Relaxed structures from a DFT study of these cases:
- Al vacancy in Ni2Al3 (P-3m1)
- interstitial Ni in Ni2Al3 (P-3m1)
- interstitial Al in Ni2Al3 (P-3m1)
- Ni on Al's site in Ni2Al3 (P-3m1)
- Ni vacancy in Ni2Al3 (P-3m1)
- Al on Ni's site in Ni2Al3 (P-3m1)

They can include metastable forms and reference structures, such as a clean host or a free molecule. Learned potentials proposed many of the starting structures, and made any amorphous part.

A periodic cell (Al109Ni71), relaxed in r2SCAN:
180
Lattice="0 0 14.5981 0 13.878 4.866 -12.0187 6.939 -4.866" pbc="T T T"
Al -8.012 4.626 -3.159
Al -9.88 8.017 -3.11
Ni -1.943 1.191 -0.662
Ni -4.058 4.656 -0.727
Ni -10.016 8.095 -0.713
Ni -6.011 8.101 -0.712
Ni -8.006 11.569 -0.712
Ni -10.012 15.031 -0.712
Al -8.016 6.941 -0.007
Al -4.012 6.951 0.006
Al -10.011 10.411 0.013
Al -6.006 10.41 0.006
Al -8.009 13.88 0.006
Al -10.008 17.337 0.006
Ni -10.018 5.783 0.714
Ni -6.016 5.786 0.708
Ni -8.014 9.254 0.714
Ni -10.015 12.72 0.714
Al -8.016 4.629 1.711
Al -4.015 4.631 1.704
Al -10.011 8.093 1.714
Al -6.014 8.097 1.711
Al -2.002 8.096 1.707
Al -8.013 11.565 1.714
Al -4.016 11.56 1.707
Al -10.017 15.03 1.711
Al -6.019 15.029 1.707
Al 0 4.782 1.756
Al -4.032 2.339 3.165
Al 0 2.313 3.236
Al -10.017 5.784 3.158
Al -6.014 5.785 3.153
Al -2.038 5.792 3.165
Al -4.008 9.248 3.153
Al -8.014 9.252 3.158
Al -10.016 12.72 3.158
Al -6.015 12.719 3.153
Al -8.016 16.192 3.153
Al -10.025 19.625 3.165
Ni 0 11.505 4.139
Ni -2.003 1.156 4.153
Ni -8.014 4.627 4.154
Ni -4.013 4.63 4.155
Ni 0 4.626 4.153
Ni -10.014 8.095 4.155
Ni -6.011 8.096 4.154
Ni -2.007 8.092 4.154
Ni -8.013 11.564 4.156
Ni -4.008 11.563 4.15
Ni -10.016 15.032 4.154
Ni -6.012 15.034 4.15
Ni -8.018 18.502 4.154
Al -4.009 13.876 4.836
Al -6.013 3.471 4.872
Al -2.007 3.472 4.879
Al -8.01 6.938 4.861
Al -4.01 6.941 4.872
Al 0 6.935 4.859
Al -10.014 10.41 4.87
Al -6.01 10.408 4.866
Al -2.01 10.398 4.872
Al -8.013 13.878 4.866
Al -10.015 17.344 4.872
Al -6.022 17.347 4.872
Ni -4.005 2.315 5.58
Ni 0 2.313 5.605
Ni -10.013 5.783 5.583
Ni -6.008 5.781 5.577
Ni -2.004 5.781 5.58
Ni -8.011 9.249 5.583
Ni 0 9.245 5.574
Ni -4.008 9.251 5.577
Ni -10.017 12.724 5.583
Ni -6.006 12.723 5.572
Ni -2.006 12.717 5.576
Ni -8.014 16.19 5.577
Ni -4.012 16.191 5.576
Al -8.003 4.621 6.573
Al -4.006 4.626 6.58
Al 0 4.631 6.58
Al -9.994 8.083 6.576
Al -6 8.09 6.573
Al -2.002 8.091 6.577
Al -8.006 11.569 6.574
Al -4.007 11.565 6.573
Al 0 11.555 6.57
Al -10.016 15.045 6.573
Al -6.01 15.034 6.573
Al -2.139 14.956 6.622
Al -4.005 2.313 8.024
Al 0 2.313 8.017
Al -6.004 5.779 8.019
Al -2.003 5.781 8.024
Al -7.979 9.25 8.015
Al 0 9.247 8.019
Al -4.002 9.253 8.02
Al -5.99 12.733 8.014
Al -1.993 12.686 8.031
Al -10.001 12.752 8.015
Al -8.01 16.194 8.02
Ni -8.01 4.624 9.016
Ni -4.005 4.625 9.022
Ni 0 4.628 9.021
Ni -6.007 8.095 9.016
Ni -2.003 8.093 9.02
Ni -7.96 11.595 9.005
Ni -4.001 11.563 9.02
Ni 0 11.557 9.021
Ni -10.015 15.037 9.016
Ni -6.008 15.04 9.02
Ni -10.075 8.13 9.07
Al -9.903 10.474 9.587
Al -6.009 3.469 9.732
Al -2.005 3.471 9.736
Al -8.01 6.937 9.702
Al -4.005 6.939 9.732
Al 0 6.942 9.727
Al -5.996 10.408 9.738
Al -2.003 10.405 9.738
Al -8.007 13.89 9.738
Al -4.003 13.88 9.725
Al 0 13.873 9.745
Al -10.015 17.348 9.732
Ni 0 2.313 10.411
Ni -6.012 5.784 10.438
Ni -2.002 5.785 10.449
Ni -8.007 9.252 10.442
Ni -4.004 9.251 10.443
Ni 0 9.254 10.443
Ni -10.013 12.727 10.442
Ni -6.003 12.725 10.44
Ni -2.001 12.722 10.446
Ni -8.012 16.193 10.443
Al -4.013 4.63 11.44
Al 0 4.651 11.442
Al -6.009 8.095 11.439
Al -2.003 8.106 11.439
Al -8.004 11.57 11.436
Al -4.003 11.568 11.443
Al 0 11.566 11.446
Al -10.016 15.035 11.439
Al -6.005 15.036 11.443
Al -2.008 15.032 11.446
Al 0 2.313 12.749
Al -6.029 5.794 12.88
Al -2.018 5.813 12.881
Al -7.987 9.278 12.897
Al -4.009 9.255 12.886
Al 0 9.258 12.885
Al -9.98 12.731 12.897
Al -6.005 12.724 12.885
Al -2.002 12.723 12.89
Al -8.011 16.187 12.886
Al -9.997 19.632 12.881
Ni 0 4.557 13.936
Ni -2.003 8.098 13.882
Ni -4.004 11.566 13.886
Ni 0 11.566 13.888
Ni -6.007 15.035 13.886
Ni -2.005 15.034 13.887
Al -2.116 3.535 14.453
Al 0 6.942 14.568
Al -2.004 10.409 14.598
Al -4.009 13.877 14.593
Al 0 13.876 14.602
Al 0 2.313 15.257
Ni -2.006 5.788 15.308
Ni 0 9.249 15.304
Ni -4.006 9.254 15.309
Ni -6.011 12.72 15.309
Ni -2.006 12.722 15.315
Ni -8.011 16.19 15.309
Ni -4.007 16.188 15.315
Ni -10.012 19.656 15.308
Al 0 11.557 16.306
Al -2.025 15.022 16.309
Al 0 9.229 17.746
Al -2.022 12.693 17.747
Al -4.04 16.189 17.747
Al 0 13.748 19.32

A periodic cell (Al107Ni73), relaxed in r2SCAN:
180
Lattice="0 0 14.5981 0 13.878 4.866 -12.0187 6.939 -4.866" pbc="T T T"
Al -8.018 4.629 -3.159
Al -10.093 8.051 -3.181
Al -10 5.773 -1.705
Ni -2.009 1.16 -0.715
Ni -8.006 4.622 -0.707
Ni -4.007 4.628 -0.711
Ni -10.022 8.092 -0.717
Ni -6.012 8.096 -0.712
Ni -8.014 11.562 -0.712
Ni -10.014 15.033 -0.711
Ni 0 0 0
Al -6.003 3.466 0.002
Al -2.002 3.467 0
Al -8.013 6.938 0.002
Al -4.007 6.94 0
Al -10.017 10.408 0.002
Al -6.009 10.409 0
Al -8.012 13.877 0
Al -10.017 17.35 0
Ni -4.001 2.31 0.713
Ni -10.015 5.782 0.714
Ni -6.009 5.781 0.712
Ni -8.014 9.251 0.707
Ni -10.017 12.722 0.712
Al -1.925 1.112 1.685
Al -8.012 4.626 1.714
Al -4.005 4.62 1.712
Al 0 4.62 1.707
Al -10.016 8.095 1.709
Al -6.007 8.095 1.711
Al -2.002 8.097 1.712
Al -8.011 11.567 1.711
Al -3.981 11.579 1.723
Al -10.02 15.038 1.712
Al -6.008 15.035 1.712
Al -3.981 2.299 3.144
Al 0 2.331 3.161
Al -10.016 5.783 3.157
Al -6.007 5.783 3.155
Al -2.002 5.781 3.154
Al -8.012 9.252 3.152
Al -4.005 9.258 3.154
Al -10.014 12.724 3.155
Al -6.003 12.719 3.154
Al -8.013 16.192 3.154
Ni -1.997 1.153 4.149
Ni -8.014 4.627 4.16
Ni -4.005 4.623 4.154
Ni 0 4.633 4.159
Ni -10.015 8.096 4.152
Ni -6.009 8.097 4.154
Ni -2.004 8.094 4.155
Ni -8.011 11.565 4.154
Ni -4.001 11.568 4.153
Ni 0 11.559 4.151
Ni -10.017 15.037 4.154
Ni -6.011 15.034 4.155
Al 0 0 4.86
Al -6.009 3.47 4.866
Al -2.002 3.469 4.868
Al -8.013 6.94 4.864
Al -4.007 6.938 4.866
Al 0 6.947 4.868
Al -10.015 10.408 4.864
Al -6.003 10.412 4.864
Al -2.002 10.411 4.866
Al -8.013 13.878 4.866
Al -4.003 13.878 4.866
Al -10.015 17.348 4.868
Ni -4.005 2.312 5.573
Ni 0 2.313 5.58
Ni -10.022 5.786 5.583
Ni -6.012 5.782 5.578
Ni -2.002 5.783 5.578
Ni -8.006 9.256 5.573
Ni -4.007 9.25 5.577
Ni 0 9.258 5.579
Ni -10.017 12.719 5.578
Ni -6.011 12.722 5.577
Ni -2.009 12.718 5.581
Ni -8.011 16.191 5.578
Al -2.002 1.156 6.575
Al -8.037 4.64 6.589
Al -4.007 4.628 6.577
Al 0 4.627 6.58
Al -10 8.105 6.571
Al -6.011 8.096 6.578
Al -1.998 8.099 6.578
Al -8.013 11.564 6.578
Al -4.001 11.568 6.573
Al 0 11.655 6.551
Al -10.014 15.032 6.577
Al -6.003 15.037 6.578
Al -4.007 2.313 8.018
Al 0 2.312 8.023
Al -10.093 5.827 8.047
Al -6.015 5.78 8.02
Al -2.004 5.785 8.021
Al -8.018 9.249 8.025
Al -4.006 9.253 8.02
Al 0 9.281 8.01
Al -10.02 12.718 8.02
Al -6.008 12.721 8.02
Al -2.019 12.712 8.027
Al -8.011 16.189 8.021
Ni -2.003 1.157 9.018
Ni -8.018 4.629 9.019
Ni -4.008 4.626 9.02
Ni 0 4.625 9.026
Ni -10.01 8.099 9.017
Ni -6.008 8.095 9.021
Ni -2.002 8.098 9.02
Ni -8.012 11.567 9.021
Ni -4.012 11.561 9.025
Ni 0 11.573 9.015
Ni -10.017 15.034 9.02
Ni -6.007 15.035 9.02
Al 0 0 9.738
Al -6.016 3.473 9.73
Al -2.003 3.469 9.73
Al -8.015 6.939 9.732
Al -4.005 6.939 9.732
Al 0 6.939 9.732
Al -10.017 10.406 9.732
Al -6.016 10.405 9.734
Al -2.003 10.409 9.734
Al -8.012 13.879 9.732
Al -4.006 13.877 9.734
Al -10.017 17.348 9.73
Ni -4.012 2.317 10.439
Ni 0 2.305 10.449
Ni -10.01 5.779 10.447
Ni -6.008 5.783 10.443
Ni -2.002 5.78 10.444
Ni -8.018 9.249 10.446
Ni -4.008 9.252 10.444
Ni 0 9.253 10.439
Ni -10.014 12.723 10.443
Ni -6.01 12.72 10.444
Ni -2.003 12.721 10.447
Ni -8.014 16.194 10.444
Al -2.019 1.166 11.437
Al -4.006 4.625 11.444
Al -6.015 8.098 11.444
Al -2.004 8.093 11.443
Al -8.013 11.559 11.444
Al -4.007 11.565 11.446
Al 0 11.566 11.441
Al -10.016 15.036 11.444
Al -6.012 15.034 11.443
Al 0 4.597 11.455
Al 0 2.223 12.913
Al -4.001 2.31 12.891
Al -6.011 5.782 12.886
Al -1.998 5.779 12.886
Al -8.037 9.238 12.876
Al -4.007 9.25 12.887
Al 0 9.251 12.884
Al -10.016 12.72 12.886
Al -6.012 12.722 12.887
Al -2.002 12.722 12.889
Al -8.013 16.197 12.886
Ni 0 4.62 13.885
Ni -2.002 8.095 13.886
Ni -4.005 11.566 13.892
Ni 0 11.565 13.884
Ni -6.01 15.036 13.886
Al 0 6.931 14.596
Al -2.002 10.409 14.596
Al -4.006 13.879 14.596
Ni 0 2.319 15.313
Ni -2.004 5.784 15.31
Ni 0 9.245 15.305
Ni -4.005 9.255 15.31
Ni -6.007 12.721 15.31
Ni -1.997 12.725 15.315
Ni -8.012 16.189 15.31
Al 0 11.547 16.303
Al 0 9.258 17.757
Al -1.925 12.766 17.779

A periodic cell (Al107Ni73), relaxed in r2SCAN:
180
Lattice="0 0 14.5981 0 13.878 4.866 -12.0187 6.939 -4.866" pbc="T T T"
Al -10.144 8.17 -3.105
Al -9.998 5.789 -1.719
Ni -8.008 4.624 -0.712
Ni -4.008 4.627 -0.713
Ni -9.998 8.085 -0.695
Ni -6.005 8.092 -0.712
Ni -8.017 11.562 -0.712
Ni -10.017 15.04 -0.712
Al -10.052 10.388 -0.12
Al -6.004 3.466 0.005
Al -8.012 6.939 0.008
Al -4 6.936 0.005
Al -6.015 10.407 -0.001
Al -8.017 13.874 -0.001
Al -10.015 17.354 0.005
Ni -3.994 2.313 0.716
Ni -10.025 5.789 0.707
Ni -6.007 5.781 0.711
Ni -8.023 9.257 0.707
Ni -10.017 12.71 0.707
Al -8.016 4.629 1.71
Al -3.995 4.62 1.715
Al -10.029 8.103 1.713
Al -6.014 8.097 1.71
Al -2.005 8.098 1.711
Al -8.028 11.556 1.705
Al -4.009 11.565 1.711
Al -10.016 15.03 1.71
Al -6.01 15.032 1.711
Al -8.011 18.501 1.711
Al -1.874 1.231 1.761
Al 0 4.477 1.761
Ni 0 2.313 3.143
Al -1.989 5.795 3.147
Al -10.015 5.786 3.153
Al -6.004 5.78 3.153
Al -8.015 9.25 3.153
Al -4.007 9.253 3.155
Al -10.019 12.721 3.153
Al -6.011 12.72 3.154
Al -8.012 16.19 3.155
Ni -8.011 4.625 4.154
Ni -4.001 4.623 4.154
Ni 0 4.646 4.171
Ni -10.014 8.095 4.158
Ni -6.008 8.095 4.154
Ni -2.002 8.101 4.154
Ni -8.014 11.564 4.154
Ni -4.007 11.568 4.157
Ni 0 11.562 4.153
Ni -10.015 15.036 4.154
Ni -6.007 15.032 4.157
Ni -2.009 15.031 4.159
Al 0 0.042 4.746
Al -1.967 3.449 4.746
Al -6.004 3.468 4.866
Al -8.01 6.938 4.864
Al -4.002 6.935 4.866
Al 0 6.939 4.874
Al -10.016 10.408 4.865
Al -6.009 10.408 4.866
Al -2.004 10.415 4.871
Al -8.013 13.878 4.866
Al -3.998 13.883 4.897
Al -10.017 17.354 4.866
Ni -3.996 2.318 5.573
Ni 0 2.313 5.583
Ni -10.015 5.782 5.577
Ni -6.007 5.781 5.576
Ni -2.002 5.771 5.573
Ni -8.011 9.251 5.577
Ni -4.005 9.25 5.578
Ni 0 9.255 5.577
Ni -10.016 12.723 5.577
Ni -6.01 12.721 5.577
Ni -1.997 12.732 5.582
Ni -8.014 16.193 5.578
Al -1.99 1.164 6.579
Al -8.01 4.626 6.577
Al -3.991 4.617 6.571
Al 0 4.61 6.579
Al -10.01 8.092 6.579
Al -6.008 8.093 6.577
Al -2.002 8.091 6.576
Al -8.015 11.564 6.578
Al -4.008 11.562 6.577
Al 0 11.578 6.581
Al -10.017 15.036 6.577
Al -6.012 15.035 6.577
Al -4.004 2.311 8.019
Al 0 2.313 8.019
Al -10.009 5.784 8.023
Al -6.007 5.781 8.02
Al -2 5.782 8.019
Al -8.01 9.246 8.023
Al -4.007 9.251 8.021
Al 0 9.258 8.019
Al -10.02 12.727 8.023
Al -6.01 12.721 8.02
Al -2.021 12.728 8.013
Al -8.013 16.191 8.021
Al -4.01 16.172 8.013
Ni -8.011 4.629 9.023
Ni -4.005 4.625 9.02
Ni 0 4.627 9.024
Ni -10.01 8.092 9.025
Ni -6.012 8.093 9.023
Ni -2.004 8.097 9.02
Ni -8.01 11.566 9.019
Ni -4.011 11.563 9.02
Ni 0 11.571 9.02
Ni -10.019 15.034 9.023
Ni -6.013 15.031 9.02
Ni -2.021 15.024 9.037
Al 0 0.001 9.731
Al -6.009 3.469 9.732
Al -2.003 3.469 9.731
Al -4.006 6.939 9.732
Al 0 6.942 9.73
Al -10.012 10.41 9.708
Al -6.014 10.405 9.737
Al -2.002 10.415 9.732
Al -8.018 13.875 9.737
Al -4.006 13.878 9.74
Al -10.015 17.348 9.732
Al -8.021 6.944 9.763
Ni -4.007 2.312 10.443
Ni 0 2.313 10.44
Ni -10.021 5.793 10.448
Ni -6.009 5.782 10.443
Ni -2.003 5.784 10.443
Ni -8.024 9.252 10.448
Ni -4.005 9.254 10.444
Ni 0 9.255 10.442
Ni -10.022 12.711 10.448
Ni -6.012 12.72 10.443
Ni -1.994 12.728 10.439
Ni -8.01 16.191 10.444
Al -4.004 4.624 11.444
Al 0 4.632 11.445
Al -6.006 8.096 11.443
Al -2.002 8.097 11.443
Al -8.023 11.559 11.447
Al -4.003 11.568 11.442
Al 0 11.583 11.437
Al -10.014 15.037 11.443
Al -6.005 15.036 11.442
Al 0 2.313 12.868
Al -6.008 5.782 12.886
Al -1.999 5.788 12.889
Al -8.009 9.233 12.88
Al -4.005 9.252 12.887
Al 0 9.254 12.886
Al -10.03 12.734 12.88
Al -6.014 12.719 12.885
Al -2.004 12.725 12.885
Al -8.012 16.192 12.887
Ni 0 4.632 13.891
Ni -2 8.095 13.889
Ni -4.008 11.564 13.886
Ni 0 11.567 13.886
Ni -6.011 15.034 13.886
Ni -2.004 15.034 13.89
Al -2.006 3.471 14.574
Al 0 6.929 14.629
Al -2.004 10.409 14.598
Al -4.009 13.877 14.596
Ni 0 2.313 15.238
Ni -1.997 5.772 15.314
Ni -4.008 9.252 15.31
Ni 0 9.253 15.309
Ni -6.012 12.72 15.309
Ni -2.004 12.721 15.309
Ni -8.013 16.189 15.31
Al 0 11.568 16.31
Al -2.008 15.031 16.311
Al 0 9.253 17.752
Al -2.01 12.723 17.755
Al -4.009 16.185 17.755
Al 0 13.874 19.44
